Relaxed structures: P-3m1 Ta2C(01-11) on P-6m2 WC(10-10)

4 cells of Ta2C(01-11) on 8 of WC(10-10), with [1-213] along [0001]; the film is strained by −1.2% and −4.4% in the plane and +2.1% along its normal. The learned potential PET-MAD placed the film on the substrate, for up to three pairs of terminations. DFT then relaxed up to 6 Å on each side of the interface, with the rest of the substrate held and the rest of the film rigid, and the same atoms of each slab alone.

The interface (60 C, 40 Ta and 40 W atoms), relaxed in r2SCAN+rVV10:
140
Lattice="-5.6658 0 0 -2.8329 -11.6196 0 0 0 35.84" pbc="T T F"
W -5.668 -8.715 6.664
W -2.835 -8.715 6.664
W -5.668 -5.81 6.664
W -2.835 -5.81 6.664
W -5.668 -2.905 6.664
W -2.835 -2.905 6.664
W -2.835 0 6.664
W -0.002 0 6.664
C -7.086 -10.168 7.39
C -4.253 -10.168 7.39
C -7.086 -7.263 7.39
C -4.253 -7.263 7.39
C -4.253 -4.358 7.39
C -1.42 -4.358 7.39
C -4.253 -1.453 7.39
C -1.42 -1.453 7.39
W -5.667 -10.167 9.095
W -2.834 -10.167 9.095
W -5.667 -7.262 9.095
W -2.834 -7.262 9.095
W -5.667 -4.357 9.095
W -2.834 -4.357 9.095
W -5.667 -1.452 9.095
W -2.834 -1.452 9.095
C -7.087 -8.715 9.951
C -4.254 -8.715 9.951
C -4.254 -5.81 9.951
C -1.421 -5.81 9.951
C -4.254 -2.905 9.951
C -1.421 -2.905 9.951
C -4.254 0 9.951
C -1.421 0 9.951
W -5.666 -8.715 11.625
W -2.833 -8.715 11.625
W -5.666 -5.81 11.625
W -2.833 -5.81 11.625
W -5.666 -2.905 11.625
W -2.833 -2.905 11.625
W -2.833 0 11.625
W 0 0 11.625
C -7.082 -10.167 12.463
C -4.249 -10.167 12.463
C -7.082 -7.262 12.463
C -4.249 -7.262 12.463
C -4.249 -4.357 12.463
C -1.416 -4.357 12.463
C -4.249 -1.453 12.463
C -1.416 -1.453 12.463
W -5.658 -10.162 14.143
W -2.824 -10.159 14.139
W -2.83 -7.263 14.148
W -5.667 -4.366 14.143
W -2.833 -4.362 14.135
W -5.662 -1.452 14.129
W -2.828 -1.45 14.125
W -5.665 -7.268 14.157
C -4.259 -2.909 14.945
C -7.074 -11.609 14.966
C -4.231 -11.61 14.955
C -7.069 -8.714 15.007
C -4.248 -8.709 14.99
C -7.071 -5.816 15.019
C -4.264 -5.817 14.98
C -1.409 -2.913 14.973
W -8.47 -11.611 16.626
W -5.679 -2.901 16.642
W -2.844 -2.878 16.619
W -2.78 -0.016 16.648
W -5.651 -8.733 16.714
W -2.815 -8.695 16.66
W -5.694 -5.813 16.702
W -2.855 -5.788 16.666
C -4.266 -1.439 17.233
C -4.239 -4.347 17.26
C -1.403 -1.466 17.333
C -4.201 -10.15 17.449
C -4.241 -7.269 17.42
C -6.957 -10.271 17.528
C -1.495 -4.328 17.534
C -7.097 -7.272 17.626
Ta -2.399 -9.817 19.278
Ta -2.994 -7.005 19.261
Ta -3.612 -4.056 19.26
Ta -4.347 -1.088 19.271
Ta -5.2 -10.473 19.435
Ta -1.579 -1.799 19.425
Ta -5.814 -7.563 19.517
C -5.404 -2.893 19.52
C -0.491 -0.014 19.545
C -4.742 -5.788 19.586
Ta -6.488 -4.683 19.616
C -4.095 -8.702 19.688
Ta -3.189 -11.551 21.675
Ta -3.903 -8.649 21.738
Ta -4.569 -5.742 21.726
Ta -5.279 -2.822 21.694
C -5.009 -10.485 21.833
C -5.71 -7.571 21.84
C -6.382 -4.661 21.854
C -1.433 -1.758 21.851
Ta -6.815 -9.406 22.041
Ta -1.843 -6.496 22.038
Ta -2.532 -3.589 22.041
Ta -3.25 -0.698 22.036
Ta -4.738 -10.397 24.039
Ta -5.447 -7.492 24.039
Ta -6.155 -4.588 24.039
Ta -1.197 -1.683 24.039
C -6.573 -9.343 24.263
C -1.616 -6.438 24.263
C -2.324 -3.533 24.263
C -3.032 -0.628 24.263
Ta -7.697 -11.194 24.491
Ta -2.74 -8.289 24.491
Ta -3.448 -5.384 24.491
Ta -4.156 -2.479 24.491
Ta -6.305 -9.286 26.469
Ta -7.013 -6.381 26.469
Ta -2.056 -3.476 26.469
Ta -2.764 -0.571 26.469
C -7.426 -11.119 26.679
C -2.468 -8.214 26.679
C -3.177 -5.309 26.679
C -3.885 -2.404 26.679
Ta -3.59 -10.049 26.834
Ta -4.298 -7.144 26.834
Ta -5.006 -4.239 26.834
Ta -5.714 -1.334 26.834
Ta -7.261 -11.076 28.811
Ta -2.304 -8.171 28.811
Ta -3.012 -5.266 28.811
Ta -3.72 -2.362 28.811
C -3.385 -9.986 29.142
Ta -5.15 -8.891 29.129
C -4.093 -7.082 29.142
Ta -5.858 -5.986 29.129
C -4.801 -4.177 29.142
Ta -0.901 -3.082 29.129
C -5.51 -1.272 29.142
Ta -1.609 -0.177 29.129

The strained slab of P-3m1 Ta2C(01-11) alone (20 C and 40 Ta atoms), relaxed in r2SCAN+rVV10:
60
Lattice="-5.6658 0 0 -2.8329 -11.6196 0 0 0 23.04" pbc="T T F"
Ta -7.817 -9.805 6.645
C -3.949 -8.723 6.603
Ta -2.859 -6.901 6.645
C -4.657 -5.818 6.603
Ta -3.568 -3.996 6.645
C -5.366 -2.914 6.603
Ta -4.276 -1.091 6.645
C -0.408 -0.009 6.603
Ta -5.017 -10.539 6.97
Ta -5.725 -7.635 6.97
Ta -6.433 -4.73 6.97
Ta -1.476 -1.825 6.97
Ta -3.01 -11.557 8.938
Ta -3.718 -8.652 8.938
Ta -4.426 -5.747 8.938
Ta -5.135 -2.842 8.938
C -4.831 -10.493 9.128
C -5.54 -7.588 9.128
C -6.248 -4.683 9.128
C -1.29 -1.778 9.128
Ta -6.654 -9.428 9.33
Ta -1.697 -6.524 9.33
Ta -2.405 -3.619 9.33
Ta -3.113 -0.714 9.33
Ta -4.567 -10.421 11.297
Ta -5.275 -7.516 11.297
Ta -5.984 -4.611 11.297
Ta -1.026 -1.706 11.297
C -6.402 -9.367 11.521
C -7.11 -6.462 11.521
C -2.152 -3.557 11.521
C -2.861 -0.652 11.521
Ta -7.526 -11.217 11.75
Ta -2.569 -8.312 11.75
Ta -3.277 -5.407 11.75
Ta -3.985 -2.502 11.75
Ta -6.134 -9.309 13.727
Ta -6.842 -6.404 13.727
Ta -1.884 -3.499 13.727
Ta -2.593 -0.594 13.727
C -7.255 -11.142 13.937
C -2.297 -8.237 13.937
C -3.005 -5.332 13.937
C -3.713 -2.427 13.937
Ta -3.418 -10.072 14.092
Ta -4.126 -7.167 14.092
Ta -4.835 -4.262 14.092
Ta -5.543 -1.357 14.092
Ta -7.09 -11.1 16.069
Ta -2.133 -8.195 16.069
Ta -2.841 -5.29 16.069
Ta -3.549 -2.385 16.069
C -3.214 -10.01 16.4
Ta -4.979 -8.915 16.387
C -3.922 -7.105 16.4
Ta -5.687 -6.01 16.387
C -4.63 -4.2 16.4
Ta -6.395 -3.105 16.387
C -5.338 -1.295 16.4
Ta -1.438 -0.2 16.387
